Relaxed structures: Pnma Ca3SiO(100) on Fm-3m CaF2(110)

1 cell of Ca3SiO(100) on 3 of CaF2(110), with [001] along [1-1-2]; the film is strained by +0.3% and −0.1% in the plane and +0.1% along its normal. The learned potential PET-MAD placed the film on the substrate, for up to three pairs of terminations. DFT then relaxed up to 6 Å on each side of the interface, with the rest of the substrate held and the rest of the film rigid, and the same atoms of each slab alone.

The interface (72 Ca, 60 F, 14 O and 14 Si atoms), relaxed in r2SCAN+rVV10:
160
Lattice="3.8374 5.4269 0 -7.6747 5.4269 0 0 0 56" pbc="T T F"
F 0.003 1.426 7.335
F -3.834 4 7.343
F 0.003 4 7.343
F -3.835 6.853 7.335
F 0.003 6.853 7.335
F -3.834 9.427 7.343
Ca -1.916 2.713 7.522
Ca -5.753 8.14 7.522
Ca -1.916 8.14 7.522
Ca -7.673 5.427 9.194
Ca -3.836 5.427 9.194
Ca 0.001 5.427 9.194
F -5.754 4.078 9.298
F -1.916 4.078 9.298
F 1.921 4.078 9.298
F -5.754 6.775 9.297
F -1.917 6.775 9.297
F 1.921 6.775 9.297
F 0.001 1.355 11.18
Ca -1.918 2.713 11.216
Ca 1.919 2.713 11.216
F -3.836 4.071 11.181
F 0.001 4.071 11.181
F -3.836 6.782 11.18
F 0.001 6.782 11.18
Ca -1.918 8.14 11.216
F -3.836 9.498 11.181
Ca 0 0 13.11
F -1.919 1.357 13.11
F -5.756 4.07 13.11
F -1.919 4.07 13.11
F 1.919 4.07 13.11
Ca -3.837 5.427 13.11
Ca 0 5.427 13.11
F -5.756 6.784 13.11
F -1.919 6.784 13.11
F 0 1.357 15.029
Ca -1.919 2.713 15.029
Ca 1.919 2.713 15.029
F -3.837 4.07 15.029
F 0 4.07 15.029
F -3.837 6.784 15.029
F 0 6.784 15.029
Ca -1.919 8.14 15.029
F -3.837 9.497 15.029
Ca 0 0 16.947
F -1.919 1.357 16.947
F -5.756 4.07 16.947
F -1.919 4.07 16.947
F 1.919 4.07 16.947
Ca -3.837 5.427 16.947
Ca 0 5.427 16.947
F -5.756 6.784 16.947
F -1.919 6.784 16.947
F 0 1.357 18.866
Ca -1.919 2.713 18.866
Ca 1.919 2.713 18.866
F -3.837 4.07 18.866
F 0 4.07 18.866
F -3.837 6.784 18.866
F 0 6.784 18.866
Ca -1.919 8.14 18.866
F -3.837 9.497 18.866
F -1.919 4.066 20.786
F 1.922 4.085 20.768
Ca -7.67 5.427 20.81
Ca -3.84 5.43 20.77
Ca -0.011 5.434 20.792
F -5.77 6.794 20.79
F -1.908 6.785 20.781
F 1.912 6.778 20.77
F -1.931 9.505 20.773
F -0.051 1.357 22.742
Ca -1.922 2.678 22.664
Ca 1.908 2.762 22.654
F -3.883 4.058 22.657
F 0.017 4.075 22.707
F -3.813 6.824 22.651
F 0.003 6.766 22.727
Ca -1.922 8.157 22.736
F -3.823 9.525 22.739
F -1.97 4.167 24.409
F -5.742 6.754 24.443
Ca -3.855 5.47 24.516
F 1.983 4.132 24.608
Ca -0.05 5.403 24.681
F 1.813 6.778 24.727
F -1.869 6.853 24.678
F -1.949 9.473 24.702
Ca -7.631 5.464 24.783
Ca -2.369 3.033 26.268
Ca -5.358 8.004 26.251
Ca -1.955 8.173 26.777
O -3.989 9.569 27.225
O 0.084 7.004 27.35
Si -3.832 5.564 27.52
Si -0.013 2.847 27.726
Ca 1.908 5.597 27.799
Ca -6.522 5.51 28.86
Ca -1.102 5.544 28.922
Ca -3.231 2.922 29.224
Ca -4.65 8.319 29.251
Ca -0.13 2.714 30.709
O -2.001 4.208 30.765
Si 1.863 5.546 30.792
O -5.764 6.903 30.755
Si -1.982 8.277 30.795
Ca -3.774 5.707 30.871
Ca -3.078 2.905 32.367
Ca -6.651 5.424 32.366
Ca -0.894 5.423 32.457
Ca -5.004 8.331 32.462
Si -0.047 2.852 34.088
Si -3.888 5.558 34.051
Ca 1.997 5.745 34.072
O -0.048 6.918 34.071
Ca -2.092 8.089 34.073
O -3.884 9.63 34.072
Ca -3.037 2.984 35.689
Ca -6.601 5.503 35.685
Ca -0.847 5.504 35.778
Ca -4.949 8.412 35.78
Ca -0.173 2.663 37.387
O -1.965 4.204 37.391
Si 1.868 5.557 37.407
Ca -3.759 5.745 37.398
O -5.804 6.918 37.391
Si -1.965 8.279 37.371
Ca -3.078 2.905 39.007
Ca -6.651 5.424 39.006
Ca -0.894 5.423 39.097
Ca -5.004 8.331 39.101
Si -0.047 2.852 40.728
Si -3.888 5.558 40.69
Ca 1.997 5.745 40.712
O -0.048 6.918 40.711
Ca -2.092 8.089 40.713
O -3.884 9.63 40.711
Ca -3.037 2.984 42.328
Ca -6.601 5.503 42.325
Ca -0.847 5.504 42.417
Ca -4.949 8.412 42.419
Ca -0.174 2.678 44.001
O -1.978 4.201 43.989
Si 1.877 5.546 44.025
Ca -3.772 5.739 44.009
O -5.799 6.935 43.99
Si -1.941 8.273 43.997
Ca -6.722 5.409 45.488
Ca -0.866 5.538 45.53
Ca -3.011 2.949 45.822
Ca -4.988 8.297 45.886
Si -0.105 2.837 47.146
Si -3.902 5.597 47.142
Ca 1.908 5.681 47.389
O -0.253 6.662 47.399
Ca -2.055 8.191 47.387
O -3.728 9.885 47.381
Ca -6.401 6.083 48.549
Ca -1.401 5.019 48.569

The strained slab of Pnma Ca3SiO(100) alone (42 Ca, 14 O and 14 Si atoms), relaxed in r2SCAN+rVV10:
70
Lattice="3.8374 5.4269 0 -7.6747 5.4269 0 0 0 35.84" pbc="T T F"
Ca -2.573 3.459 6.73
Ca -5.243 7.826 6.747
Ca 1.897 5.681 7.921
O 0.118 7.238 7.912
Ca -2.017 8.266 7.917
O -4.075 9.451 7.927
Si -0.071 2.899 8.149
Si -3.876 5.645 8.145
Ca -6.686 5.62 9.427
Ca -0.978 5.559 9.48
Ca -3.061 2.903 9.768
Ca -4.871 8.475 9.808
Ca -0.166 2.767 11.292
O -1.981 4.278 11.308
Si 1.824 5.63 11.287
Ca -3.803 5.772 11.301
O -5.838 6.967 11.307
Si -1.993 8.349 11.263
Ca -3.106 2.973 12.893
Ca -6.679 5.492 12.892
Ca -0.921 5.491 12.983
Ca -5.032 8.399 12.988
Si -0.075 2.921 14.614
Si -3.916 5.626 14.577
Ca 1.97 5.813 14.598
O -0.075 6.987 14.597
Ca -2.12 8.158 14.599
O -3.911 9.699 14.598
Ca -3.064 3.052 16.215
Ca -6.629 5.572 16.211
Ca -0.875 5.573 16.304
Ca -4.976 8.481 16.306
Ca -0.201 2.731 17.913
O -1.992 4.272 17.917
Si 1.841 5.626 17.933
Ca -3.786 5.813 17.924
O -5.831 6.987 17.917
Si -1.992 8.347 17.897
Ca -3.106 2.973 19.533
Ca -6.679 5.492 19.532
Ca -0.921 5.491 19.623
Ca -5.032 8.399 19.627
Si -3.916 5.626 21.216
Ca 1.97 5.813 21.237
O -0.075 6.987 21.237
Ca -2.12 8.158 21.239
O -3.911 9.699 21.237
Si -0.075 2.921 21.254
Ca -3.064 3.052 22.854
Ca -6.629 5.572 22.851
Ca -0.875 5.573 22.943
Ca -4.976 8.481 22.945
Ca -0.201 2.746 24.527
O -2.005 4.269 24.515
Ca -3.8 5.807 24.535
O -5.826 7.003 24.516
Si -1.969 8.342 24.523
Si 1.849 5.614 24.551
Ca -6.749 5.478 26.014
Ca -0.893 5.606 26.056
Ca -3.038 3.018 26.348
Ca -5.015 8.366 26.412
Si -0.133 2.905 27.672
Si -3.93 5.666 27.668
Ca 1.881 5.75 27.915
O -0.28 6.731 27.925
Ca -2.082 8.26 27.913
O -3.756 9.954 27.907
Ca -1.428 5.087 29.095
Ca -6.429 6.152 29.075

The interface (72 Ca, 60 F, 14 O and 14 Si atoms), relaxed in r2SCAN+rVV10:
160
Lattice="3.8374 5.4269 0 -7.6747 5.4269 0 0 0 56" pbc="T T F"
F 0.003 1.426 7.338
F -3.834 4 7.346
F 0.003 4 7.346
F -3.835 6.853 7.338
F 0.003 6.853 7.338
F -3.834 9.427 7.346
Ca -1.916 2.713 7.526
Ca -5.753 8.14 7.526
Ca -1.916 8.14 7.526
Ca -7.673 5.427 9.197
Ca -3.836 5.427 9.197
Ca 0.001 5.427 9.197
F -5.754 4.078 9.302
F -1.916 4.078 9.302
F 1.921 4.078 9.302
F -5.754 6.775 9.3
F -1.917 6.775 9.3
F 1.921 6.775 9.3
F 0.001 1.355 11.184
Ca -1.918 2.713 11.22
Ca 1.919 2.713 11.22
F -3.836 4.071 11.185
F 0.001 4.071 11.185
F -3.836 6.782 11.184
F 0.001 6.782 11.184
Ca -1.918 8.14 11.22
F -3.836 9.498 11.185
Ca 0 0 13.114
F -1.919 1.357 13.114
F -5.756 4.07 13.114
F -1.919 4.07 13.114
F 1.919 4.07 13.114
Ca -3.837 5.427 13.114
Ca 0 5.427 13.114
F -5.756 6.784 13.114
F -1.919 6.784 13.114
F 0 1.357 15.032
Ca -1.919 2.713 15.032
Ca 1.919 2.713 15.032
F -3.837 4.07 15.032
F 0 4.07 15.032
F -3.837 6.784 15.032
F 0 6.784 15.032
Ca -1.919 8.14 15.032
F -3.837 9.497 15.032
Ca 0 0 16.951
F -1.919 1.357 16.951
F -5.756 4.07 16.951
F -1.919 4.07 16.951
F 1.919 4.07 16.951
Ca -3.837 5.427 16.951
Ca 0 5.427 16.951
F -5.756 6.784 16.951
F -1.919 6.784 16.951
F 0 1.357 18.87
Ca -1.919 2.713 18.87
Ca 1.919 2.713 18.87
F -3.837 4.07 18.87
F 0 4.07 18.87
F -3.837 6.784 18.87
F 0 6.784 18.87
Ca -1.919 8.14 18.87
F -3.837 9.497 18.87
F -5.768 4.079 20.776
F -1.917 4.067 20.789
F 1.923 4.087 20.771
Ca -7.669 5.428 20.811
Ca -3.839 5.432 20.774
Ca -0.01 5.435 20.797
F -5.768 6.796 20.793
F -1.907 6.786 20.784
F 1.913 6.779 20.773
F -0.047 1.361 22.741
Ca -1.921 2.681 22.666
Ca 1.911 2.765 22.659
F -3.879 4.061 22.661
F 0.02 4.079 22.715
F -3.809 6.828 22.654
F 0.002 6.769 22.731
Ca -1.919 8.158 22.74
F -3.822 9.53 22.74
F -1.969 4.165 24.417
F -5.74 6.754 24.443
Ca -3.846 5.474 24.522
F 1.99 4.13 24.622
Ca -0.053 5.406 24.693
F 1.82 6.777 24.714
F -1.87 6.858 24.687
F -1.949 9.481 24.698
Ca -7.633 5.468 24.77
Ca -2.357 3.012 26.269
Ca -5.348 7.986 26.259
Ca -1.919 8.24 26.785
O -3.978 9.546 27.242
O 0.09 6.987 27.347
Si -3.871 5.529 27.528
Si -0.009 2.878 27.731
Ca 1.845 5.494 27.8
Ca -6.614 5.574 28.861
Ca -1.191 5.604 28.933
Ca -3.105 2.823 29.239
Ca -4.522 8.226 29.248
Ca 0.068 2.963 30.724
O -1.982 4.203 30.774
Si 1.912 5.548 30.78
O -5.74 6.897 30.759
Si -1.931 8.255 30.822
Ca -3.96 5.423 30.872
Ca -2.784 2.707 32.372
Ca -6.886 5.615 32.373
Ca -1.137 5.614 32.468
Ca -4.701 8.133 32.464
Si -0.021 2.841 34.057
Ca 1.775 5.372 34.079
Si -3.855 5.562 34.094
O -0.017 6.913 34.078
Ca -1.81 8.455 34.078
O -3.855 9.628 34.077
Ca -2.734 2.786 35.691
Ca -6.844 5.694 35.695
Ca -1.082 5.695 35.786
Ca -4.655 8.214 35.784
Ca 0.108 3.028 37.404
O -1.937 4.202 37.397
Ca -3.981 5.373 37.393
Si 1.902 5.562 37.377
O -5.772 6.914 37.397
Si -1.939 8.267 37.413
Ca -2.784 2.707 39.012
Ca -6.886 5.615 39.013
Ca -1.137 5.614 39.108
Ca -4.701 8.133 39.103
Si -0.021 2.841 40.697
Ca 1.775 5.372 40.719
Si -3.855 5.562 40.734
O -0.017 6.913 40.718
Ca -1.81 8.455 40.718
O -3.855 9.628 40.717
Ca -2.734 2.786 42.331
Ca -6.844 5.694 42.335
Ca -1.082 5.695 42.426
Ca -4.655 8.214 42.424
Ca 0.076 2.983 44.037
O -1.933 4.216 44.001
Ca -3.993 5.366 43.994
Si 1.929 5.606 44.022
O -5.767 6.927 44.002
Si -1.919 8.303 43.994
Ca -1.018 5.757 45.524
Ca -4.616 8.303 45.522
Ca -2.759 2.889 45.865
Ca -6.74 5.707 45.866
Si -3.816 5.624 47.133
Si 0.051 2.954 47.171
Ca 1.891 5.551 47.346
O -0.156 6.771 47.38
O -3.956 9.457 47.379
Ca -1.805 8.464 47.464
Ca -1.302 5.149 48.575
Ca -5.102 7.836 48.574

The strained slab of Pnma Ca3SiO(100) alone (42 Ca, 14 O and 14 Si atoms), relaxed in r2SCAN+rVV10:
70
Lattice="3.8374 5.4269 0 -7.6747 5.4269 0 0 0 35.84" pbc="T T F"
Ca -2.594 3.34 6.734
Ca -6.454 6.067 6.734
Ca 1.776 5.472 7.88
O 0.095 7.141 7.935
O -3.765 9.87 7.934
Ca -1.971 8.312 7.955
Si -3.941 5.527 8.139
Si -0.084 2.841 8.151
Ca -1.104 5.575 9.452
Ca -4.842 8.217 9.451
Ca -2.917 2.735 9.781
Ca -6.915 5.561 9.782
Ca 0.082 3.076 11.317
O -1.958 4.256 11.303
Ca -3.951 5.51 11.281
Si 1.859 5.588 11.293
O -5.799 6.972 11.302
Si -1.988 8.287 11.269
Ca -2.803 2.776 12.893
Ca -6.904 5.683 12.894
Ca -1.155 5.682 12.989
Ca -4.72 8.201 12.985
Si -0.039 2.91 14.578
Ca 1.756 5.441 14.6
Si -3.873 5.631 14.616
O -0.035 6.982 14.599
Ca -1.829 8.523 14.599
O -3.874 9.697 14.598
Ca -2.753 2.855 16.212
Ca -6.863 5.762 16.216
Ca -1.1 5.764 16.307
Ca -4.673 8.283 16.305
Ca 0.09 3.097 17.925
O -1.955 4.27 17.918
Ca -3.999 5.441 17.914
Si 1.884 5.63 17.898
O -5.791 6.982 17.918
Si -1.958 8.336 17.934
Ca -2.803 2.776 19.533
Ca -6.904 5.683 19.534
Ca -1.155 5.682 19.629
Ca -4.72 8.201 19.624
Si -0.039 2.91 21.218
Ca 1.756 5.441 21.24
O -0.035 6.982 21.239
Ca -1.829 8.523 21.239
O -3.874 9.697 21.238
Si -3.873 5.631 21.255
Ca -2.753 2.855 22.852
Ca -6.863 5.762 22.856
Ca -1.1 5.764 22.947
Ca -4.673 8.283 22.945
O -1.951 4.285 24.522
Ca -4.011 5.435 24.515
Si 1.91 5.674 24.543
O -5.785 6.995 24.523
Si -1.938 8.372 24.515
Ca 0.058 3.052 24.558
Ca -1.037 5.826 26.045
Ca -4.634 8.372 26.043
Ca -2.777 2.958 26.386
Ca -6.758 5.775 26.387
Si 0.033 3.023 27.692
Si -3.834 5.693 27.654
Ca 1.872 5.619 27.867
O -0.174 6.839 27.901
O -3.974 9.526 27.9
Ca -1.823 8.533 27.985
Ca -1.321 5.218 29.096
Ca -5.12 7.905 29.095

The interface (72 Ca, 60 F, 14 O and 14 Si atoms), relaxed in r2SCAN+rVV10:
160
Lattice="3.8374 5.4269 0 -7.6747 5.4269 0 0 0 56" pbc="T T F"
F 0.003 1.426 7.347
F -3.835 6.853 7.347
F 0.003 6.853 7.347
F -3.834 4 7.355
F 0.003 4 7.355
F -3.834 9.427 7.355
Ca -1.916 2.713 7.535
Ca -5.753 8.14 7.535
Ca -1.916 8.14 7.535
Ca -7.673 5.427 9.206
Ca -3.836 5.427 9.206
Ca 0.001 5.427 9.206
F -5.754 4.078 9.311
F -1.916 4.078 9.311
F 1.921 4.078 9.311
F -5.754 6.775 9.31
F -1.917 6.775 9.31
F 1.921 6.775 9.31
F 0.001 1.355 11.193
Ca -1.918 2.713 11.229
Ca 1.919 2.713 11.229
F -3.836 4.071 11.194
F 0.001 4.071 11.194
F -3.836 6.782 11.193
F 0.001 6.782 11.193
Ca -1.918 8.14 11.229
F -3.836 9.498 11.194
Ca 0 0 13.123
F -1.919 1.357 13.123
F -5.756 4.07 13.123
F -1.919 4.07 13.123
F 1.919 4.07 13.123
Ca -3.837 5.427 13.123
Ca 0 5.427 13.123
F -5.756 6.784 13.123
F -1.919 6.784 13.123
F 0 1.357 15.042
Ca -1.919 2.713 15.042
Ca 1.919 2.713 15.042
F -3.837 4.07 15.042
F 0 4.07 15.042
F -3.837 6.784 15.042
F 0 6.784 15.042
Ca -1.919 8.14 15.042
F -3.837 9.497 15.042
Ca 0 0 16.96
F -1.919 1.357 16.96
F -5.756 4.07 16.96
F -1.919 4.07 16.96
F 1.919 4.07 16.96
Ca -3.837 5.427 16.96
Ca 0 5.427 16.96
F -5.756 6.784 16.96
F -1.919 6.784 16.96
F 0 1.357 18.879
Ca -1.919 2.713 18.879
Ca 1.919 2.713 18.879
F -3.837 4.07 18.879
F 0 4.07 18.879
F -3.837 6.784 18.879
F 0 6.784 18.879
Ca -1.919 8.14 18.879
F -3.837 9.497 18.879
F -1.919 1.361 20.799
F -1.911 4.075 20.782
F 1.908 4.069 20.794
Ca -3.842 5.426 20.821
Ca 0.011 5.42 20.807
F -5.744 6.776 20.786
F -1.921 6.768 20.78
F -1.905 9.486 20.802
Ca -3.835 10.85 20.785
F 0.043 1.367 22.672
Ca -1.913 2.748 22.678
F -0.001 4.087 22.74
F -3.85 6.753 22.749
F -0.015 6.777 22.724
Ca -1.908 8.091 22.667
F -3.863 9.454 22.664
F -3.786 4.068 22.75
Ca -5.754 8.124 22.752
F -5.768 4.107 24.447
F 1.972 6.696 24.433
Ca -3.83 10.808 24.533
F -1.986 6.729 24.626
F 1.87 3.999 24.696
F -1.816 4.082 24.73
Ca 0.056 5.453 24.704
F -5.723 6.802 24.708
Ca -3.874 5.389 24.779
Ca -1.473 2.42 26.291
Ca -2.319 8.3 26.261
Ca -5.76 8.02 26.802
O -3.691 6.74 27.248
O -0.09 3.872 27.368
Si -3.789 10.757 27.537
Si 0.009 7.98 27.743
Ca -1.85 5.362 27.819
Ca -4.889 5.287 28.915
Ca 1.204 5.258 28.903
Ca -3.16 8.079 29.22
Ca -0.744 2.629 29.29
Ca -0.075 7.881 30.729
Si -1.934 5.287 30.809
O 1.964 6.634 30.785
Si -5.748 8.004 30.81
O -1.947 9.365 30.769
Ca -7.555 5.431 30.888
Ca 1.078 5.156 32.383
Ca -3.024 8.063 32.384
Ca -1.113 2.636 32.479
Ca -4.677 5.155 32.475
O 0.008 3.935 34.089
Ca -1.786 5.476 34.089
O -3.831 6.65 34.089
Ca -5.876 7.821 34.09
Si 0.007 8.011 34.106
Si -3.834 10.717 34.068
Ca 1.127 5.235 35.703
Ca -2.982 8.143 35.706
Ca -1.058 2.717 35.797
Ca -4.63 5.236 35.795
Si -1.915 5.289 37.425
Ca -7.542 5.477 37.415
O 1.925 6.65 37.408
Ca -0.119 7.821 37.404
Si -5.748 8.01 37.388
O -1.911 9.362 37.408
Ca 1.078 5.156 39.023
Ca -3.024 8.063 39.024
Ca -1.113 2.636 39.119
Ca -4.677 5.155 39.114
O 0.008 3.935 40.729
Ca -1.786 5.476 40.729
O -3.831 6.65 40.728
Ca -5.876 7.821 40.73
Si 0.007 8.011 40.745
Si -3.834 10.717 40.708
Ca 1.127 5.235 42.342
Ca -2.982 8.143 42.346
Ca -1.058 2.717 42.437
Ca -4.63 5.236 42.435
Si -1.942 5.26 44.049
Ca -7.538 5.484 44.013
O 1.923 6.646 44.014
Ca -0.09 7.873 44.04
Si -5.769 7.985 43.97
O -1.92 9.364 44.015
Ca 0.977 5.076 45.484
Ca -3.082 7.947 45.485
Ca -1.115 2.505 45.925
Ca -4.808 5.119 45.921
Si -3.892 10.643 47.139
Si -0.084 7.889 47.184
Ca -1.909 5.304 47.331
O 0.122 4.068 47.365
O -3.755 6.811 47.365
Ca -5.881 7.825 47.442
Ca 1.265 5.677 48.569
Ca -2.618 8.426 48.569

The strained slab of Pnma Ca3SiO(100) alone (42 Ca, 14 O and 14 Si atoms), relaxed in r2SCAN+rVV10:
70
Lattice="3.8374 5.4269 0 -7.6747 5.4269 0 0 0 35.84" pbc="T T F"
Ca -1.219 2.121 6.752
Ca -5.03 4.815 6.752
Ca -1.769 5.384 7.917
O -0.078 3.734 7.961
O -3.889 6.429 7.96
Ca -5.7 7.966 7.987
Si -7.55 5.349 8.14
Si 0.105 8.035 8.161
Ca 1.139 5.31 9.411
Ca -2.808 8.1 9.411
Ca -0.892 2.72 9.831
Ca -4.572 5.322 9.83
Si -1.854 5.263 11.33
Ca -7.546 5.353 11.293
O 1.961 6.594 11.304
Ca -0.07 7.783 11.31
Si -5.681 7.99 11.259
O -1.869 9.303 11.303
Ca 1.113 5.098 12.895
Ca -2.989 8.006 12.896
Ca -1.077 2.578 12.991
Ca -4.641 5.097 12.987
O 0.043 3.877 14.601
Ca -1.751 5.419 14.601
O -3.796 6.592 14.6
Ca -5.84 7.763 14.602
Si 0.042 7.953 14.617
Si -3.799 10.659 14.58
Ca 1.163 5.177 16.214
Ca -2.947 8.085 16.218
Ca -1.022 2.659 16.309
Ca -4.595 5.178 16.307
Si -1.88 5.231 17.936
Ca -7.506 5.419 17.927
O 1.96 6.593 17.92
Ca -0.084 7.764 17.916
Si -5.713 7.953 17.9
O -1.875 9.305 17.92
Ca 1.113 5.098 19.535
Ca -2.989 8.006 19.536
Ca -1.077 2.578 19.631
Ca -4.641 5.097 19.626
O 0.043 3.877 21.241
Ca -1.751 5.419 21.241
O -3.796 6.592 21.24
Ca -5.84 7.763 21.242
Si -3.799 10.659 21.22
Si 0.042 7.953 21.257
Ca -1.022 2.659 22.949
Ca -4.595 5.178 22.947
Ca 1.163 5.177 22.854
Ca -2.947 8.085 22.858
Ca -7.502 5.426 24.525
O 1.959 6.589 24.526
Si -5.734 7.928 24.482
O -1.885 9.306 24.527
Si -1.907 5.202 24.561
Ca -0.055 7.815 24.552
Ca 1.012 5.018 25.996
Ca -3.047 7.89 25.997
Ca -1.08 2.447 26.437
Ca -4.773 5.061 26.433
Si -0.048 7.831 27.696
Si -3.857 10.586 27.651
Ca -1.874 5.246 27.843
O 0.157 4.01 27.877
O -3.72 6.753 27.877
Ca -5.846 7.767 27.954
Ca 1.3 5.619 29.08
Ca -2.582 8.368 29.081
